Relaxed surfaces of MoTi3Fe8 (R3m)

Miller indices refer to the conventional cell with roughly a = 4.8 Å, c = 23.6 Å. A slab's termination, or an adsorbate's site, needn't be the most stable one. Unless it was free, the lattice is the bulk crystal's, which may come from another functional.

A (0001) slab (16 Fe, 2 Mo and 6 Ti atoms, net moment 32.1 μB), relaxed in r2SCAN with the first 10 atoms held:
24
Lattice="4.8174 0 0 -2.4087 4.172 0 0 0 29.9042" pbc="T T F"
Mo 0 0 11.772
Fe 2.409 0.003 13.261
Fe 1.207 2.084 13.261
Fe 3.61 2.084 13.261
Ti 0 0 14.682
Fe 0 2.781 15.222
Ti 2.409 1.391 15.718
Fe 0 1.392 17.191
Fe -1.203 3.476 17.191
Fe 1.203 3.476 17.191
Fe 0 0 7.39
Ti 0 2.781 7.978
Fe 1.203 0.694 9.309
Fe 3.614 0.694 9.309
Fe 2.409 2.783 9.309
Ti 0 2.781 10.881
Fe 2.409 1.391 11.283
Ti 2.409 1.391 18.719
Fe 0 0 19.17
Mo 0 2.781 19.641
Fe 1.217 0.702 21.15
Fe 3.601 0.702 21.15
Fe 2.409 2.767 21.15
Ti 0 2.781 22.31

A (0001) slab (16 Fe, 2 Mo and 6 Ti atoms, net moment 34.9 μB), relaxed in r2SCAN with the first 8 atoms held:
24
Lattice="4.8174 0 0 -2.4087 4.172 0 0 0 28.9128" pbc="T T F"
Fe 0 0 11.722
Ti 0 2.781 12.218
Fe 1.203 0.695 13.691
Fe 3.614 0.695 13.691
Fe 2.409 2.782 13.691
Ti 0 2.781 15.222
Fe 2.409 1.391 15.665
Mo 0 0 16.144
Ti 0 0 7.511
Fe 0 2.781 7.716
Mo 2.409 1.391 8.403
Fe 0 1.397 9.761
Fe -1.199 3.474 9.761
Fe 1.199 3.474 9.761
Ti 2.409 1.391 11.181
Fe 2.409 0.004 17.636
Fe 1.208 2.084 17.636
Fe 3.609 2.084 17.636
Ti 0 0 19.046
Fe 0 2.781 19.597
Ti 2.409 1.391 20.163
Fe 0 1.373 21.506
Fe -1.22 3.486 21.506
Fe 1.22 3.486 21.506

A (10-11) slab (24 Fe, 3 Mo and 9 Ti atoms, net moment 47.9 μB), relaxed in r2SCAN with the first 12 atoms held:
36
Lattice="4.8174 0 0 -2.4087 7.9939 0 0 0 26.2452" pbc="T T F"
Ti 2.409 3.582 11.458
Fe 0 2.183 11.702
Fe -1.203 6.174 11.707
Fe 1.203 6.174 11.707
Mo 2.409 0.717 11.965
Fe 0 4.356 12.734
Ti 0 0.051 13.494
Fe 1.207 2.546 13.761
Fe 3.61 2.546 13.761
Fe 0 6.537 13.76
Ti 2.409 5.087 14.017
Fe 2.409 0.729 14.787
Ti 0 2.931 7.461
Fe 2.409 1.17 7.557
Fe -1.171 5.579 7.611
Fe 1.171 5.579 7.611
Mo 0 0.016 8.106
Fe 2.409 3.611 8.484
Ti 0 7.276 9.502
Fe 1.218 1.819 9.631
Fe 3.599 1.819 9.631
Fe 2.409 5.763 9.645
Ti 0 4.354 9.947
Fe 0 0.008 10.697
Ti 0 4.303 15.528
Fe 2.409 2.924 15.821
Fe -1.209 6.901 15.826
Fe 1.209 6.901 15.826
Mo 0 1.473 16.045
Fe 2.409 5.091 16.901
Ti 2.409 0.801 17.528
Fe 1.17 3.263 17.873
Fe 3.648 3.263 17.873
Fe 2.409 7.296 17.895
Ti 0 5.788 18.016
Fe 0 1.434 18.833

A (01-15) slab (32 Fe, 4 Mo and 12 Ti atoms, net moment 63.6 μB), relaxed in r2SCAN with the first 18 atoms held:
48
Lattice="4.8174 0 0 2.4087 10.5032 0 0 0 27.0485" pbc="T T F"
Mo 2.409 4.973 11.677
Fe 2.409 9.4 11.877
Ti 4.817 3.361 12.109
Fe 1.203 0.832 12.659
Fe 3.614 0.832 12.659
Fe 4.817 6.091 12.661
Ti 4.817 8.851 13.247
Fe 2.409 2.772 13.445
Ti 2.409 7.154 13.604
Fe 1.207 4.707 14.228
Fe 3.61 4.707 14.228
Fe 2.409 9.955 14.221
Mo 4.817 2.211 14.804
Fe 4.817 6.638 15.003
Ti 2.409 0.599 15.236
Fe 2.409 3.329 15.788
Fe 3.614 8.573 15.786
Fe 6.021 8.573 15.786
Ti 4.817 2.233 7.602
Fe 4.817 5.328 7.982
Fe 3.604 10.249 7.996
Fe 6.031 10.249 7.996
Fe 2.409 1.644 8.741
Mo 4.817 7.822 8.815
Ti 2.409 6.073 9.039
Fe 1.204 3.628 9.481
Fe 3.613 3.628 9.481
Fe 2.409 8.795 9.45
Ti 4.817 1.096 10.167
Fe 4.817 5.535 10.334
Ti 4.817 9.952 10.518
Fe 2.409 2.235 11.079
Fe 3.609 7.465 11.12
Fe 6.026 7.465 11.12
Ti 2.409 6.062 16.341
Fe 4.817 0.023 16.567
Ti 4.817 4.387 16.681
Fe 1.209 1.925 17.418
Fe 3.608 1.925 17.418
Fe 4.817 7.199 17.374
Mo 4.817 10.023 17.794
Fe 2.409 3.934 18.139
Ti 2.409 8.272 18.227
Fe 3.62 5.828 18.919
Fe 6.015 5.828 18.919
Fe 4.817 0.286 18.957
Ti 4.817 3.321 19.284
Fe 4.817 8.179 19.534

A (10-14) slab (32 Fe, 4 Mo and 12 Ti atoms, net moment 64.8 μB), relaxed in r2SCAN with the first 18 atoms held:
48
Lattice="4.8174 0 0 0 9.6391 0 0 0 27.5092" pbc="T T F"
Fe 0 1.205 11.641
Fe 0 3.615 11.64
Fe 0 6.03 11.637
Fe 0 8.438 11.635
Ti 2.409 2.413 12.491
Mo 2.409 7.224 12.496
Fe 1.207 0.006 13.342
Fe 3.61 0.006 13.342
Fe 1.205 4.82 13.345
Fe 3.612 4.82 13.345
Ti 0 2.369 14.224
Ti 0 7.274 14.164
Fe 2.409 1.207 15.042
Fe 2.409 3.613 15.049
Fe 2.409 6.022 15.047
Fe 2.409 8.438 15.044
Ti 0 4.82 15.898
Mo 0 9.632 15.904
Ti 0 7.087 7.63
Ti 0 2.561 7.652
Fe 2.409 1.2 8.222
Fe 2.409 5.993 8.239
Fe 2.409 8.445 8.214
Fe 2.409 3.659 8.255
Ti 0 9.633 9.106
Mo 0 4.84 9.185
Fe 1.211 7.246 9.947
Fe 3.607 7.246 9.947
Fe 1.212 2.404 9.954
Fe 3.606 2.404 9.954
Ti 2.409 4.864 10.767
Ti 2.409 9.607 10.818
Fe 1.193 2.414 16.737
Fe 3.625 2.414 16.737
Fe 1.193 7.223 16.771
Fe 3.624 7.223 16.771
Ti 2.409 9.621 17.512
Ti 2.409 4.84 17.58
Fe 0 1.217 18.461
Fe 0 3.594 18.481
Fe 0 6.011 18.53
Fe 0 8.443 18.517
Mo 2.409 2.386 19.113
Ti 2.409 7.239 19.308
Fe 1.253 0.092 20.121
Fe 3.564 0.092 20.121
Fe 1.252 4.727 20.132
Fe 3.566 4.727 20.132

A (11-20) slab (40 Fe, 5 Mo and 15 Ti atoms, net moment 81.2 μB), relaxed in r2SCAN with the first 24 atoms held:
60
Lattice="8.344 0 0 2.7813 7.872 0 0 0 25.5419" pbc="T T F"
Fe 8.347 1.48 10.966
Ti 4.172 2.901 10.966
Fe 6.953 3.441 10.966
Ti 1.391 3.937 10.966
Fe 5.564 5.41 10.966
Ti 9.735 6.941 10.966
Fe 4.172 7.384 10.966
Mo 6.953 7.863 10.966
Fe 2.084 1.48 12.167
Fe 6.256 1.48 12.173
Fe 3.476 5.41 12.171
Fe 7.648 5.41 12.169
Fe 4.175 1.48 13.374
Ti 8.344 2.901 13.374
Fe 2.781 3.441 13.374
Ti 5.563 3.937 13.374
Fe 9.736 5.41 13.374
Ti 5.563 6.941 13.374
Fe 8.344 7.384 13.374
Mo 2.781 7.863 13.374
Fe 2.084 1.48 14.582
Fe 6.256 1.48 14.576
Fe 3.476 5.41 14.578
Fe 7.648 5.41 14.58
Fe 1.73 1.233 7.375
Fe 6.647 1.524 7.371
Fe 7.425 5.248 7.404
Fe 3.675 5.743 7.4
Fe 4.174 1.474 8.438
Fe 2.775 3.447 8.44
Fe 9.741 5.43 8.486
Fe 8.362 7.378 8.494
Ti 8.365 2.971 8.627
Ti 5.522 3.907 8.608
Ti 5.62 6.925 8.688
Mo 11.099 7.849 8.717
Fe 2.107 1.497 9.71
Fe 6.226 1.48 9.715
Fe 3.466 5.379 9.725
Fe 7.672 5.418 9.737
Fe 8.349 1.483 15.744
Ti 9.69 6.914 15.729
Fe 4.172 7.385 15.739
Mo 4.174 0.012 15.762
Ti 4.168 2.883 15.769
Fe 6.964 3.439 15.772
Ti 1.409 3.943 15.774
Fe 5.57 5.408 15.768
Fe 2.057 1.461 17.071
Fe 6.279 1.497 17.064
Fe 3.504 5.418 17.056
Fe 7.631 5.387 17.066
Mo 11.053 7.816 17.836
Ti 5.56 6.95 17.999
Ti 8.363 2.873 18.083
Fe 2.79 3.448 18.148
Ti 5.595 3.941 18.051
Fe 4.177 1.486 18.162
Fe 9.743 5.398 18.164
Fe 8.345 7.388 18.155

A (01-18) slab (40 Fe, 5 Mo and 15 Ti atoms, net moment 82 μB), relaxed in r2SCAN with the first 24 atoms held:
60
Lattice="4.8174 0 0 0 13.6287 0 0 0 25.5898" pbc="T T F"
Ti 2.409 11.899 10.926
Ti 0 0.004 10.968
Fe 1.205 2.557 10.966
Fe 3.612 2.557 10.966
Ti 2.409 5.144 11.01
Mo 0 6.812 10.96
Fe 1.207 9.374 10.972
Fe 3.61 9.374 10.972
Fe 2.409 0.855 12.17
Fe 0 4.265 12.176
Fe 2.409 7.675 12.174
Fe 0 11.075 12.17
Ti 0 8.493 13.335
Ti 0 1.739 13.42
Mo 2.409 3.407 13.37
Fe 1.202 5.968 13.381
Fe 3.616 5.968 13.381
Ti 2.409 10.227 13.378
Fe 1.203 12.78 13.375
Fe 3.614 12.78 13.375
Fe 2.409 0.86 14.585
Fe 0 4.269 14.583
Fe 2.409 7.67 14.579
Fe 0 11.078 14.579
Fe 2.409 1.191 7.384
Fe 0 3.939 7.37
Fe 2.409 8.063 7.393
Fe 0 10.713 7.405
Fe 1.206 5.972 8.469
Fe 3.612 5.972 8.469
Fe 1.21 12.763 8.455
Fe 3.607 12.763 8.455
Ti 0 1.67 8.62
Ti 2.409 3.461 8.628
Ti 0 8.476 8.698
Mo 2.409 10.262 8.69
Fe 2.409 0.823 9.71
Fe 0 4.296 9.72
Fe 2.409 7.65 9.738
Fe 0 11.104 9.729
Ti 2.409 5.099 15.719
Fe 1.198 9.372 15.745
Fe 3.619 9.372 15.745
Fe 1.208 2.551 15.78
Fe 3.609 2.551 15.78
Ti 0 6.802 15.769
Ti 2.409 12.009 15.777
Mo 0 13.609 15.773
Fe 0 11.066 17.05
Fe 2.409 0.87 17.084
Fe 0 4.229 17.062
Fe 2.409 7.721 17.074
Mo 2.409 10.32 17.846
Ti 0 1.636 18.01
Ti 2.409 3.392 18.047
Fe 1.206 5.972 18.123
Fe 3.611 5.972 18.123
Ti 0 8.595 18.071
Fe 1.198 12.761 18.196
Fe 3.62 12.761 18.196

A (10-17) slab (32 Fe, 4 Mo and 12 Ti atoms, net moment 65.7 μB), relaxed in r2SCAN with the first 19 atoms held:
48
Lattice="4.8174 0 0 -2.4087 12.5193 0 0 0 24.6635" pbc="T T F"
Mo 0 9.27 10.475
Fe 2.409 5.563 10.634
Fe -1.202 11.829 10.63
Fe 1.202 11.829 10.63
Ti 0 1.824 10.836
Fe 2.409 3.245 11.291
Ti 0 4.638 11.779
Fe 2.409 0.928 11.939
Fe -1.203 7.187 11.946
Fe 1.203 7.187 11.946
Ti 2.409 9.771 12.067
Fe 0 11.131 12.597
Mo 2.409 12.514 13.099
Fe 1.202 2.554 13.253
Fe 3.616 2.554 13.253
Fe 0 8.807 13.257
Ti 2.409 5.068 13.459
Fe 0 6.489 13.914
Ti 2.409 7.882 14.403
Fe 0 5.612 7.462
Fe 0 2.325 8.006
Fe -1.157 8.4 7.955
Fe 1.157 8.4 7.955
Mo 2.409 6.021 8.173
Ti 0 10.99 8.326
Fe 0 0.046 8.641
Ti 2.409 1.45 9.169
Fe 1.183 3.965 9.226
Fe 3.635 3.965 9.226
Fe 2.409 10.185 9.21
Ti 0 6.58 9.641
Fe 2.409 7.925 9.982
Fe 0 4.193 14.539
Ti 2.409 0.499 14.647
Fe -1.208 10.429 14.584
Fe 1.208 10.429 14.584
Fe 0 1.832 15.198
Mo 2.409 3.209 15.625
Fe 1.231 5.791 15.913
Fe 3.587 5.791 15.913
Fe 2.409 12.05 15.93
Ti 0 8.304 16.042
Fe 2.409 9.717 16.591
Ti 0 11.198 16.909
Ti 0 3.667 17.033
Fe 1.238 1.212 17.173
Fe 3.579 1.212 17.173
Fe 2.409 7.466 17.154

A (02-21) slab (40 Fe, 5 Mo and 15 Ti atoms, net moment 85.1 μB), relaxed in r2SCAN with the first 24 atoms held:
60
Lattice="4.8174 0 0 -2.4087 15.8054 0 0 0 24.7048" pbc="T T F"
Fe 2.409 6.988 10.467
Ti 2.409 11.396 10.857
Fe 1.203 4.96 10.987
Fe 3.614 4.96 10.987
Fe 0 12.863 10.985
Ti 2.409 14.388 11.121
Fe 0 2.938 11.506
Mo 0 7.343 11.895
Fe 1.207 0.924 12.028
Fe 3.61 0.924 12.028
Fe 2.409 8.827 12.023
Ti 0 10.242 12.151
Fe 0 14.708 12.545
Ti 2.409 3.31 12.935
Fe 0 4.777 13.063
Fe -1.205 12.68 13.065
Fe 1.205 12.68 13.065
Ti 2.409 6.302 13.199
Fe 2.409 10.657 13.584
Mo 2.409 15.062 13.973
Fe 2.409 0.74 14.101
Fe -1.202 8.643 14.105
Fe 1.202 8.643 14.105
Ti 0 2.156 14.229
Fe 2.409 3.365 7.441
Fe 0 9.051 7.715
Fe 1.215 1.338 7.907
Fe 3.602 1.338 7.907
Mo 2.409 7.795 8.045
Ti 2.409 10.522 8.098
Fe 2.409 15.068 8.41
Ti 0 3.686 8.802
Fe 2.409 5.209 8.834
Fe -1.238 13.024 8.919
Fe 1.238 13.024 8.919
Ti 0 6.685 9.127
Fe 0 11.003 9.37
Mo 0 15.395 9.78
Fe 0 1.11 9.936
Fe -1.189 9.018 9.973
Fe 1.189 9.018 9.973
Ti 2.409 2.524 10.089
Fe 0 6.641 14.603
Ti 0 10.987 14.967
Fe 1.209 4.599 15.14
Fe 3.608 4.599 15.14
Fe 2.409 12.49 15.149
Ti 0 14.002 15.335
Fe 2.409 2.572 15.734
Mo 2.409 6.991 15.916
Fe 1.165 0.536 16.185
Fe 3.653 0.536 16.185
Ti 2.409 9.83 16.218
Fe 0 8.587 16.277
Fe 2.409 14.282 16.736
Ti 0 3.008 16.964
Ti 0 6.089 17.08
Fe -1.185 12.068 17.089
Fe 1.185 12.068 17.089
Fe 2.409 4.556 17.248

A (11-23) slab (40 Fe, 5 Mo and 15 Ti atoms, net moment 81.2 μB), relaxed in r2SCAN with the first 24 atoms held:
60
Lattice="8.344 0 0 -1.3907 8.2323 0 0 0 25.7729" pbc="T T F"
Ti 4.172 0.66 10.774
Fe 6.953 1.176 10.932
Ti 1.391 1.65 11.078
Fe 5.564 3.059 11.509
Fe 0.694 7.182 11.508
Fe 4.866 7.18 11.513
Ti 1.391 4.523 11.957
Fe 4.172 4.947 12.086
Mo 6.953 5.405 12.226
Fe 3.476 2.706 12.661
Fe 7.648 2.707 12.659
Fe 2.785 6.829 12.662
Ti 6.953 8.187 13.078
Fe 2.781 0.471 13.236
Ti 5.563 0.946 13.381
Fe 1.392 2.354 13.812
Fe 0.694 6.475 13.816
Fe 4.866 6.477 13.811
Ti 5.563 3.818 14.26
Fe 0 4.242 14.39
Mo 2.781 4.7 14.53
Fe 3.476 2.002 14.963
Fe 7.648 2.001 14.964
Fe 6.956 6.124 14.965
Ti 1.549 5.81 7.603
Fe 4.357 6.283 7.558
Fe 7.432 4.28 8.037
Mo 7.007 6.9 7.97
Fe 2.818 8.196 8.03
Fe 3.591 4.125 8.055
Ti -0.049 1.429 8.575
Fe 2.771 1.85 8.611
Ti 5.514 2.339 8.856
Fe 1.361 3.742 9.145
Fe 0.693 7.879 9.11
Fe 4.871 7.915 9.136
Ti 5.539 5.228 9.74
Fe 0.008 5.641 9.824
Mo 2.79 6.128 9.964
Fe 3.451 3.409 10.333
Fe 7.629 3.413 10.323
Fe 6.968 7.54 10.395
Ti 2.773 7.468 15.335
Ti 1.42 0.237 15.637
Fe 5.578 8.02 15.553
Fe 0.711 5.74 16.148
Fe 5.558 1.652 16.16
Fe 4.831 5.783 16.156
Ti 1.435 3.063 16.537
Mo 6.917 4.019 16.647
Fe 4.184 3.523 16.717
Fe 3.453 1.216 17.249
Fe 7.653 1.396 17.332
Fe 2.778 5.388 17.366
Ti 6.993 6.877 17.578
Fe 1.343 7.279 17.861
Ti 4.144 7.732 17.863
Fe 0.319 4.831 18.305
Fe 1.376 0.975 18.351
Fe 5.272 5.095 18.38
